Relaxed surfaces of PdS2O7 (P63/m)

Miller indices refer to the conventional cell with roughly a = 15.6 Å, c = 5.9 Å. A slab's termination, or an adsorbate's site, needn't be the most stable one. Unless it was free, the lattice is the bulk crystal's, which may come from another functional.

A (12-31) slab (126 O, 18 Pd and 36 S atoms), relaxed in r2SCAN+rVV10 with the first 111 atoms held:
180
Lattice="16.2398 0 0 -2.6447 19.064 0 0 0 30.0386" pbc="T T F"
O 7.243 14.484 11.64
O 3.23 16.483 11.831
O 10.5 17.022 11.759
O 6.073 3.506 11.875
O 2.392 12.449 11.927
O 2.249 18.752 11.93
O 8.464 3.891 12.022
O 13.061 5.846 11.977
O 10.157 10.016 11.968
S 3.64 17.891 12.042
S 11.567 18.02 12.017
O 10.836 7.696 12.097
O 12.945 17.137 12.16
O 13.433 3.429 12.394
O 2.63 0.322 12.56
O 11.065 2.733 12.555
O 0.629 17.053 12.733
S 10.613 8.979 12.806
O -0.214 13.011 12.821
O 8.761 12.481 12.901
S 7.066 15.195 12.928
S 0.989 18.477 12.947
O 12.012 15.01 13.011
Pd 11.405 6.053 13.116
O -1.848 15.441 13.125
Pd 1.963 15.585 13.116
Pd 10.083 15.585 13.116
O 5.774 15.728 13.107
O 8.153 16.16 13.221
S 2.937 12.693 13.285
S 13.099 15.974 13.304
O 11.404 18.689 13.331
S 12.197 3.127 13.426
O 4.14 18.158 13.411
O 3.296 14.116 13.5
O 11.745 9.372 13.678
O 3.94 11.783 13.672
O 9.377 8.676 13.838
O 11.974 4.409 14.136
O 7.22 14.032 14.073
O 14.346 8.214 14.211
S 8.598 13.15 14.215
S 0.286 13.278 14.19
O 12.653 2.089 14.264
O 9.749 6.259 14.256
O 1.676 12.418 14.302
O 1.534 18.72 14.305
O 0.497 8.599 14.357
O 0.695 14.687 14.402
O 9.666 14.148 14.474
O 12.922 16.685 14.592
O 9.31 3.367 14.832
O 0.39 3.877 14.753
S 9.494 7.518 14.998
Pd 12.5 8.07 15.019
S -0.734 8.622 15.041
Pd 3.058 17.602 15.019
Pd 11.178 17.602 15.019
O -0.55 12.773 15.206
O 8.371 12.263 15.286
O 9.433 18.519 15.447
O 8.065 1.454 15.637
O 15.335 1.993 15.565
O 7.084 3.723 15.736
O 8.263 7.542 15.682
O 4.582 16.484 15.734
S 8.474 2.862 15.848
S 0.162 2.991 15.823
O 10.654 7.926 15.828
O -0.989 9.881 15.783
O 12.347 14.052 15.775
O 13.026 11.732 15.903
O 1.54 2.108 15.966
O -0.616 7.464 16.2
O 4.82 4.357 16.366
O 13.255 6.768 16.361
O 5.464 2.024 16.539
S 12.803 13.014 16.612
O 1.976 17.046 16.627
S 11.901 0.167 16.735
O 10.951 16.516 16.708
S 5.823 3.448 16.753
O -2.037 19.045 16.817
O 2.987 0.412 16.932
Pd 6.798 0.556 16.922
Pd 14.917 0.556 16.922
O 10.609 0.699 16.913
Pd 13.595 10.088 16.922
O 12.988 1.131 17.027
S 1.694 0.945 17.11
O -0.001 3.66 17.137
S 5.127 16.728 17.092
O 8.975 3.129 17.218
S 14.387 7.162 17.233
O 5.486 18.151 17.306
O 13.935 13.407 17.484
O 6.13 15.818 17.478
O 11.567 12.711 17.644
O 14.165 8.444 17.942
O 9.41 18.068 17.879
O 0.296 12.249 18.017
S 10.788 17.185 18.022
S 2.476 17.313 17.996
O 6.369 3.691 18.111
O 14.844 6.124 18.07
O 11.94 10.294 18.062
O 3.866 16.453 18.109
O 2.687 12.634 18.163
O 2.885 18.722 18.208
O 11.856 18.183 18.28
O 1.517 1.656 18.398
O 9.533 15.028 7.236
O 2.37 14.277 7.283
O 8.154 13.209 8.113
O 0.134 14.654 8.14
O 1.149 12.386 8.228
O 8.827 3.794 8.282
O 7.951 6.08 8.27
O 10.631 13.171 8.331
S 1.526 13.805 8.307
S 9.295 14.112 8.282
O 0.741 8.559 8.67
O -2.111 15.377 8.73
S 8.454 5 9.025
O 14.257 9.424 9.015
O -1.521 13.027 9.002
S -1.146 14.439 9.149
O 12.217 11.57 9.23
O 9.84 11.026 9.287
Pd 9.434 2.081 9.452
S 10.904 12.018 9.476
Pd -0.173 11.578 9.605
Pd 7.851 11.666 9.597
O 9.273 14.781 9.627
O 2.012 14.174 9.675
O 7.2 4.564 10.001
O 9.534 5.423 9.974
S 0.927 8.818 10.056
O 1.155 10.305 10.33
O 12.145 4.191 10.408
S 14.401 9.43 10.438
O 7.592 2.167 10.516
O 14.546 4.554 10.549
O -0.6 14.743 10.508
O 1.847 8.072 10.836
O -0.528 8.54 10.82
O 10.783 12.753 10.776
O -1.445 10.826 10.922
O 11.79 18.906 10.947
O 4.479 18.386 11.024
S 7.307 3.441 11.188
Pd 10.296 4.064 11.233
S 13.317 4.59 11.231
Pd 0.886 13.597 11.233
Pd 9.029 13.609 11.228
O 13.378 8.91 11.279
Pd 15.866 2.438 18.746
Pd 7.888 2.441 18.84
O 13.965 3.004 18.82
S 11.692 11.556 18.82
Pd -1.497 12.064 18.811
S 1.447 12.827 18.846
O 1.635 16.832 19.013
O 10.555 16.294 19.084
O 1.112 14.111 19.364
O 10.448 11.578 19.474
O 12.858 11.93 19.633
O 11.799 3.091 19.803
S 13.158 3.466 20.028
O -0.713 10.715 20.023
O 1.525 11.772 20.111
O 15.545 1.209 20.259
O 13.48 4.78 20.453
S 0.193 11.446 21.014
O 13.642 2.423 21.224
O -0.283 3.326 21.308
O -0.423 12.695 21.359
S 15.219 2.1 21.46
O 0.665 10.549 22.001
O 15.253 1.352 22.66
